Relaxed structures from a DFT study of O2 on Se's site in free-standing monolayer GaSe

They can include metastable forms and reference structures, such as a clean host or a free molecule. Learned potentials proposed many of the starting structures, and made any amorphous part.

A slab (Ga72O2Se71, charge -2), relaxed in HSE06:
145
Lattice="22.6561 0 0 -11.328 19.6207 0 0 0 21" pbc="T T F"
Se 0.054 2.149 7.925
Se 18.78 2.115 7.892
Se -1.881 5.568 7.893
Se 3.785 2.162 8.115
Se 1.872 5.481 8.11
Se -9.42 18.531 8.114
Se -5.653 18.524 8.15
Se 9.405 18.529 8.11
Se 7.549 2.181 8.18
Se 11.329 2.178 8.179
Se 15.104 2.181 8.188
Se 5.664 5.444 8.153
Se 9.441 5.447 8.182
Se 13.224 5.448 8.173
Se 17.014 5.437 8.203
Se -3.777 8.719 8.188
Se 0.006 8.729 8.168
Se 3.782 8.717 8.165
Se 7.555 8.717 8.183
Se 11.333 8.717 8.184
Se 15.11 8.714 8.173
Se -5.661 11.99 8.179
Se -1.888 11.998 8.161
Se 1.893 11.994 8.166
Se 5.668 11.988 8.181
Se 9.444 11.989 8.183
Se 13.219 11.99 8.182
Se -7.554 15.263 8.18
Se -3.772 15.256 8.172
Se 0.002 15.259 8.172
Se 3.776 15.255 8.166
Se 7.558 15.257 8.165
Se 11.333 15.263 8.153
Se -1.883 18.529 8.172
Se 1.881 18.527 8.161
Se 5.659 18.521 8.168
Ga 20.749 3.281 8.764
Ga -0.009 0.034 9.265
Ga 3.773 0.001 9.287
Ga 18.888 0.055 9.265
Ga 17.076 3.219 9.3
Ga 1.854 3.261 9.265
Ga 5.628 3.259 9.315
Ga 9.436 3.262 9.337
Ga 13.221 3.267 9.336
Ga -3.691 6.493 9.301
Ga -0.043 6.505 9.264
Ga 3.753 6.517 9.302
Ga 7.539 6.528 9.322
Ga 11.335 6.532 9.331
Ga 15.117 6.532 9.325
Ga -5.659 9.807 9.336
Ga -1.883 9.816 9.315
Ga 1.896 9.807 9.316
Ga 5.658 9.804 9.334
Ga 9.443 9.808 9.333
Ga 13.227 9.808 9.33
Ga -7.547 13.088 9.337
Ga -3.771 13.079 9.325
Ga 0.001 13.077 9.32
Ga 3.778 13.079 9.324
Ga 7.554 13.089 9.334
Ga 11.332 13.098 9.322
Ga 5.67 16.345 9.316
Ga -9.449 16.387 9.315
Ga -5.663 16.358 9.319
Ga -1.888 16.35 9.324
Ga 1.892 16.352 9.32
Ga 9.448 16.382 9.302
Ga -3.782 19.615 9.319
Ga 0.003 19.617 9.325
Ga 3.773 19.613 9.315
O 20.441 3.453 10.493
Ga 3.753 0.013 11.749
Ga 18.91 0.072 11.749
Ga 0.017 0.346 11.739
Ga 1.597 3.084 11.739
Ga -0.047 6.479 11.748
Ga 7.539 0.002 11.777
Ga 11.334 -0.002 11.784
Ga 15.114 0 11.769
Ga 5.585 3.242 11.775
Ga 17.127 3.204 11.775
Ga 9.429 3.25 11.797
Ga 13.235 3.255 11.792
Ga -3.652 6.456 11.775
Ga 3.715 6.479 11.761
Ga 7.529 6.522 11.781
Ga 11.335 6.532 11.79
Ga 15.127 6.527 11.777
Ga -5.642 9.801 11.792
Ga -1.883 9.801 11.769
Ga 1.895 9.796 11.769
Ga 5.646 9.798 11.794
Ga 9.441 9.809 11.79
Ga 13.227 9.808 11.79
Ga -7.54 13.1 11.797
Ga -3.772 13.076 11.784
Ga 0.004 13.073 11.78
Ga 3.78 13.078 11.783
Ga 7.553 13.102 11.794
Ga 11.332 13.109 11.781
Ga -9.456 16.433 11.775
Ga -5.673 16.361 11.777
Ga -1.888 16.35 11.783
Ga 1.896 16.351 11.78
Ga 5.68 16.352 11.769
Ga 9.462 16.433 11.761
Ga -1.712 3.168 12.184
O -0.07 2.22 12.324
Se 1.821 5.335 12.846
Se 9.506 18.646 12.845
Se 3.668 2.179 12.881
Se 7.521 2.176 12.922
Se 11.336 2.172 12.94
Se 15.148 2.179 12.901
Se 5.63 5.432 12.915
Se 9.434 5.445 12.929
Se 13.233 5.443 12.936
Se 17.041 5.421 12.867
Se -3.754 8.683 12.901
Se 0.008 8.69 12.885
Se 3.758 8.686 12.92
Se 7.549 8.709 12.93
Se 11.333 8.717 12.937
Se 15.119 8.709 12.935
Se -5.654 11.987 12.94
Se -1.882 11.984 12.932
Se 1.893 11.98 12.927
Se 5.663 11.99 12.937
Se 9.448 11.998 12.93
Se 13.218 11.998 12.929
Se -7.564 15.288 12.922
Se -3.778 15.261 12.927
Se 0.005 15.258 12.925
Se 3.787 15.261 12.927
Se 7.573 15.292 12.92
Se 11.327 15.299 12.915
Se -5.681 18.54 12.919
Se -1.889 18.532 12.927
Se 1.897 18.529 12.932
Se 5.695 18.539 12.885
Se -9.493 18.624 12.882
Se 18.892 2.115 13.108
Se -1.826 5.472 13.108

A slab (Ga72O2Se71), relaxed in rev-vdW-DF2:
145
Lattice="22.7553 0 0 -11.3777 19.7067 0 0 0 21" pbc="T T F"
Se 18.814 2.119 7.799
Se 0.092 2.154 7.798
Se -1.889 5.553 8.006
Se 1.911 5.48 8.14
Se -9.471 18.607 8.137
Se 3.798 2.191 8.158
Se 7.583 2.192 8.202
Se 11.376 2.191 8.21
Se 15.168 2.194 8.219
Se 5.702 5.476 8.186
Se 9.487 5.474 8.218
Se 13.273 5.473 8.203
Se 17.068 5.459 8.207
Se -3.794 8.751 8.201
Se 0.006 8.769 8.167
Se 3.803 8.757 8.194
Se 7.593 8.759 8.215
Se 11.381 8.758 8.221
Se 15.172 8.755 8.207
Se -5.69 12.039 8.209
Se -1.897 12.044 8.188
Se 1.9 12.044 8.19
Se 5.696 12.043 8.211
Se 9.486 12.043 8.212
Se 13.276 12.043 8.214
Se -7.587 15.328 8.199
Se -3.792 15.322 8.196
Se -0.002 15.323 8.198
Se 3.789 15.322 8.188
Se 7.591 15.329 8.181
Se 11.379 15.33 8.177
Se -5.673 18.604 8.16
Se -1.895 18.611 8.197
Se 1.883 18.606 8.181
Se 5.675 18.6 8.171
Se 9.468 18.635 8.162
Ga 20.825 3.204 8.705
Ga 0.007 0.102 9.22
Ga 1.816 3.249 9.235
Ga 18.946 0.105 9.28
Ga 17.166 3.226 9.318
Ga -3.759 6.533 9.334
Ga -0.002 6.556 9.3
Ga 9.485 16.445 9.343
Ga -7.576 19.697 9.324
Ga 5.675 3.285 9.362
Ga 9.478 3.279 9.391
Ga 13.275 3.285 9.389
Ga 3.796 6.558 9.354
Ga 7.587 6.567 9.388
Ga 11.385 6.566 9.396
Ga 15.17 6.561 9.38
Ga -5.686 9.847 9.385
Ga -1.89 9.853 9.36
Ga 1.901 9.853 9.362
Ga 5.692 9.852 9.387
Ga 9.486 9.857 9.396
Ga 13.281 9.853 9.394
Ga -7.583 13.144 9.388
Ga -3.789 13.135 9.379
Ga 0.001 13.133 9.373
Ga 3.792 13.14 9.376
Ga 7.592 13.151 9.382
Ga 11.379 13.152 9.381
Ga -9.49 16.443 9.353
Ga -5.686 16.428 9.366
Ga -1.897 16.42 9.376
Ga 1.897 16.423 9.37
Ga 5.69 16.424 9.357
Ga -3.797 19.701 9.368
Ga 0.002 19.702 9.379
Ga 3.785 19.69 9.357
O 20.551 2.809 10.434
Ga 0.005 0.307 11.682
Ga 1.644 3.147 11.71
Ga 3.785 0 11.778
Ga 18.964 0.103 11.758
Ga 17.233 3.223 11.807
Ga 5.617 3.283 11.818
Ga 13.297 3.283 11.842
Ga -3.728 6.482 11.796
Ga 0.005 6.545 11.761
Ga 3.77 6.51 11.811
Ga 7.578 6.562 11.847
Ga 15.184 6.554 11.834
Ga -5.675 9.832 11.842
Ga -1.887 9.84 11.815
Ga 1.9 9.842 11.818
Ga 5.683 9.841 11.846
Ga -3.79 13.134 11.837
Ga 0.001 13.129 11.832
Ga 3.794 13.141 11.834
Ga -7.589 13.158 11.846
Ga 7.598 13.167 11.842
Ga 11.38 13.164 11.841
Ga -5.695 16.436 11.825
Ga -1.9 16.422 11.834
Ga 1.902 16.425 11.83
Ga 5.701 16.432 11.81
Ga -9.518 16.498 11.81
Ga 9.514 16.492 11.796
Ga -3.808 19.704 11.827
Ga 0.004 19.703 11.837
Ga 3.8 19.696 11.81
Ga 9.465 3.277 11.85
Ga 11.387 6.563 11.855
Ga 9.484 9.859 11.854
Ga 13.284 9.854 11.853
Ga -1.702 3.094 12.135
O 0.017 2.193 12.316
Se 3.641 2.191 12.917
Se 1.831 5.349 12.913
Se -9.563 18.749 12.918
Se 9.547 18.767 12.861
Se 7.53 2.188 13.001
Se 11.383 2.186 13.018
Se 15.243 2.191 12.956
Se -1.802 5.397 13.014
Se 17.111 5.433 12.957
Se 5.666 5.459 13.014
Se 9.478 5.469 13.027
Se 13.293 5.468 13.031
Se -3.758 8.693 12.977
Se 0.006 8.718 12.973
Se 3.771 8.711 12.997
Se 15.186 8.743 13.025
Se 7.582 8.754 13.027
Se 11.383 8.759 13.03
Se -5.685 12.037 13.015
Se -1.894 12.025 13.009
Se 1.899 12.029 13.007
Se 5.694 12.048 13.011
Se 9.487 12.06 13.022
Se 13.274 12.056 13.022
Se -3.802 15.329 13.008
Se 0.002 15.323 13.006
Se 3.806 15.335 13.004
Se -7.615 15.379 12.994
Se 7.618 15.384 12.994
Se 11.374 15.373 13.003
Se -5.714 18.626 13.001
Se -1.905 18.615 13.009
Se 1.906 18.613 13.013
Se 5.726 18.63 12.954
Se 19.023 2.128 13.202

A slab (Ga72O2Se71, charge -1, net moment 1 μB), relaxed in rev-vdW-DF2:
145
Lattice="22.7553 0 0 -11.3777 19.7067 0 0 0 21" pbc="T T F"
Se 18.848 2.116 7.843
Se 0.052 2.16 7.855
Se -1.888 5.602 7.87
Se 3.795 2.187 8.124
Se 1.892 5.491 8.127
Se -9.476 18.611 8.122
Se -5.679 18.607 8.14
Se 9.464 18.61 8.13
Se 7.581 2.192 8.177
Se 11.379 2.191 8.186
Se 15.173 2.193 8.194
Se 5.695 5.475 8.16
Se 9.488 5.472 8.191
Se 13.283 5.471 8.182
Se 17.09 5.46 8.206
Se -3.794 8.755 8.192
Se 0.006 8.771 8.162
Se 3.8 8.759 8.164
Se 7.592 8.757 8.188
Se 11.384 8.755 8.196
Se 15.178 8.752 8.182
Se -5.689 12.041 8.187
Se 1.9 12.048 8.166
Se 5.694 12.041 8.186
Se 9.487 12.039 8.188
Se 13.279 12.039 8.192
Se -1.898 12.052 8.162
Se -7.589 15.33 8.178
Se -3.793 15.325 8.173
Se -0.001 15.328 8.175
Se 3.79 15.323 8.166
Se 7.589 15.322 8.163
Se 11.38 15.324 8.16
Se -1.894 18.613 8.173
Se 1.887 18.609 8.161
Se 5.681 18.601 8.163
Ga 20.822 3.295 8.716
Ga -0.01 0.072 9.233
Ga 1.829 3.259 9.234
Ga 3.796 -0.002 9.302
Ga 18.962 0.069 9.272
Ga 17.164 3.229 9.315
Ga 5.666 3.282 9.336
Ga -3.705 6.518 9.317
Ga -0.048 6.54 9.274
Ga 3.786 6.561 9.329
Ga -1.893 9.863 9.339
Ga 1.904 9.855 9.339
Ga -0.001 13.136 9.348
Ga -9.49 16.444 9.336
Ga -5.689 16.43 9.343
Ga 1.898 16.424 9.348
Ga 5.691 16.416 9.339
Ga 9.484 16.434 9.329
Ga -3.799 19.703 9.343
Ga 3.785 19.699 9.339
Ga 9.478 3.278 9.366
Ga 13.281 3.283 9.367
Ga 7.582 6.563 9.358
Ga 11.389 6.562 9.369
Ga 15.183 6.561 9.36
Ga -5.684 9.849 9.367
Ga 5.687 9.848 9.361
Ga 13.286 9.847 9.369
Ga 9.487 9.851 9.369
Ga -7.581 13.144 9.366
Ga -3.789 13.138 9.354
Ga 3.792 13.139 9.352
Ga 7.589 13.143 9.361
Ga 11.382 13.145 9.358
Ga -1.898 16.423 9.351
Ga 0.002 19.704 9.354
O 20.48 3.406 10.469
Ga -0.013 0.304 11.7
Ga 1.624 3.146 11.701
Ga 3.777 0.009 11.759
Ga 7.567 0.001 11.802
Ga 11.381 -0.001 11.814
Ga 18.978 0.072 11.754
Ga 17.23 3.222 11.793
Ga 5.608 3.275 11.796
Ga 9.464 3.273 11.827
Ga 13.3 3.277 11.824
Ga -3.668 6.466 11.793
Ga -0.044 6.524 11.753
Ga 3.755 6.517 11.787
Ga 7.573 6.557 11.818
Ga 11.39 6.559 11.83
Ga 15.196 6.553 11.814
Ga -5.67 9.835 11.824
Ga -1.891 9.849 11.794
Ga 1.901 9.844 11.794
Ga 5.677 9.838 11.823
Ga 13.289 9.848 11.83
Ga 9.484 9.852 11.828
Ga -3.79 13.136 11.814
Ga 0 13.132 11.809
Ga 3.793 13.138 11.811
Ga -7.584 13.159 11.827
Ga 7.593 13.157 11.823
Ga 11.382 13.155 11.818
Ga -5.698 16.438 11.802
Ga -1.901 16.425 11.811
Ga 1.902 16.426 11.809
Ga 5.7 16.424 11.794
Ga -9.513 16.497 11.797
Ga 9.507 16.482 11.787
Ga 3.798 19.704 11.794
Ga -1.707 3.166 12.16
O -0.028 2.206 12.274
Se 3.64 2.193 12.903
Se 15.237 2.19 12.948
Se 1.822 5.36 12.882
Se 17.128 5.437 12.925
Se 0.007 8.723 12.935
Se 5.723 18.625 12.934
Se -9.56 18.742 12.905
Se 9.542 18.736 12.878
Se 7.531 2.189 12.975
Se 11.383 2.185 12.995
Se 5.659 5.458 12.98
Se 9.477 5.468 12.997
Se 13.297 5.466 13.004
Se -3.759 8.703 12.951
Se 3.77 8.717 12.977
Se 7.581 8.75 12.997
Se 15.189 8.742 13.004
Se 11.384 8.755 13.003
Se -5.682 12.042 12.995
Se -1.894 12.035 12.989
Se 1.898 12.032 12.983
Se 5.688 12.044 12.989
Se 9.487 12.052 12.997
Se 13.277 12.05 12.997
Se -3.802 15.333 12.984
Se 0.001 15.327 12.981
Se 3.803 15.332 12.983
Se -7.611 15.375 12.975
Se 7.61 15.369 12.977
Se 11.376 15.362 12.98
Se -5.717 18.629 12.974
Se -1.906 18.618 12.984
Se 1.904 18.614 12.99
Se -1.802 5.452 13.132
Se 19.023 2.116 13.157

A slab (Ga72O2Se71, charge -2), relaxed in rev-vdW-DF2:
145
Lattice="22.7553 0 0 -11.3777 19.7067 0 0 0 21" pbc="T T F"
Se 18.799 2.083 7.8
Se -1.875 5.694 7.815
Se -0.083 2.175 8.101
Se 15.148 2.192 8.146
Se 13.252 5.468 8.146
Se -3.809 8.799 8.133
Se 15.154 8.762 8.124
Se -5.698 12.074 8.132
Se 7.543 2.188 8.217
Se 11.357 2.19 8.181
Se 5.638 5.437 8.25
Se 9.441 5.461 8.205
Se 17.087 5.465 8.167
Se 3.77 8.712 8.234
Se 7.553 8.732 8.214
Se 11.349 8.748 8.174
Se 0.003 8.77 8.209
Se 1.905 12.045 8.184
Se 5.678 12.016 8.214
Se 9.463 12.027 8.189
Se 13.259 12.044 8.159
Se -1.89 12.073 8.151
Se 0.011 15.338 8.177
Se 3.804 15.326 8.182
Se 7.591 15.313 8.19
Se 11.372 15.327 8.182
Se -7.59 15.353 8.162
Se -3.793 15.353 8.168
Se -9.492 18.646 8.227
Se -5.709 18.64 8.215
Se -1.903 18.624 8.191
Se 1.898 18.61 8.163
Se 5.703 18.604 8.187
Se 9.509 18.602 8.202
Se 3.713 2.202 8.326
Se 1.839 5.431 8.266
Ga 20.654 3.409 8.723
Ga 15.175 0.016 9.332
Ga 18.995 0.076 9.299
Ga 17.155 3.229 9.285
Ga 13.276 3.278 9.337
Ga -3.705 6.536 9.283
Ga 11.36 6.55 9.348
Ga 15.17 6.563 9.302
Ga 13.266 9.845 9.324
Ga -5.7 9.872 9.298
Ga -1.917 9.874 9.324
Ga 0.004 13.144 9.349
Ga 11.368 13.14 9.349
Ga -7.591 13.159 9.321
Ga -3.797 13.155 9.323
Ga 7.571 0.004 9.394
Ga 11.384 0.001 9.354
Ga -0.022 0.052 9.448
Ga 9.452 3.261 9.377
Ga -0.082 6.538 9.38
Ga 3.724 6.509 9.436
Ga 7.532 6.536 9.399
Ga 5.655 9.82 9.399
Ga 9.455 9.835 9.367
Ga 1.889 9.856 9.382
Ga 3.789 13.142 9.371
Ga 7.575 13.13 9.375
Ga -9.487 16.448 9.362
Ga -5.696 16.447 9.358
Ga -1.893 16.433 9.352
Ga 1.909 16.432 9.353
Ga 5.702 16.425 9.363
Ga 9.482 16.428 9.378
Ga 3.772 0.003 9.484
Ga 5.648 3.255 9.487
Ga 1.754 3.244 9.563
O 19.947 3.863 10.342
Ga 17.271 3.239 11.744
Ga -3.741 6.609 11.743
Ga 11.413 0.002 11.813
Ga 15.217 0.029 11.787
Ga 19.076 0.136 11.785
Ga 0.713 3.167 11.816
Ga 9.486 3.253 11.835
Ga 13.333 3.279 11.793
Ga 11.364 6.547 11.806
Ga 15.17 6.562 11.752
Ga 9.455 9.833 11.824
Ga 13.269 9.841 11.783
Ga -5.706 9.883 11.75
Ga -1.917 9.891 11.78
Ga 1.895 9.862 11.833
Ga -7.579 13.141 11.777
Ga 0.012 13.148 11.808
Ga 7.581 13.139 11.834
Ga 11.37 13.136 11.806
Ga -3.791 13.152 11.782
Ga 3.8 13.155 11.83
Ga -9.446 16.41 11.817
Ga -5.675 16.438 11.817
Ga -1.876 16.428 11.81
Ga 1.927 16.44 11.811
Ga 5.73 16.454 11.815
Ga 9.517 16.468 11.834
Ga 0.182 0.101 11.93
Ga 3.798 0.071 11.948
Ga 5.605 3.181 11.948
Ga -1.767 3.585 11.851
Ga 3.655 6.414 11.894
Ga 7.518 6.525 11.858
Ga -0.105 6.582 11.885
Ga 5.641 9.8 11.858
Ga -3.781 19.702 11.856
O 0.598 1.631 12.82
Se 17.094 5.473 12.85
Se 15.265 2.219 12.933
Se -3.835 8.815 12.926
Se 15.173 8.753 12.941
Se 5.769 18.671 12.923
Se 7.637 2.168 13.044
Se 11.434 2.192 12.981
Se 1.7 5.334 12.995
Se 9.472 5.46 12.996
Se 13.287 5.476 12.963
Se 3.736 8.693 13.017
Se 7.568 8.737 13.017
Se 11.375 8.748 12.974
Se -0.028 8.827 12.976
Se 5.678 12.027 13.003
Se 9.48 12.028 12.994
Se 13.28 12.031 12.957
Se -5.693 12.052 12.952
Se -1.901 12.073 12.972
Se 1.904 12.066 13.003
Se -7.557 15.291 12.98
Se -3.772 15.322 12.975
Se 0.027 15.338 12.981
Se 7.607 15.339 12.999
Se 11.393 15.309 12.988
Se 3.824 15.355 12.994
Se -5.644 18.579 13.031
Se -1.85 18.604 12.995
Se 1.946 18.628 12.982
Se 9.534 18.666 12.968
Se 3.742 2.195 13.051
Se 19.111 2.238 13.062
Se 5.641 5.438 13.052
Se -9.413 18.5 13.057
Se -2.006 5.718 13.2
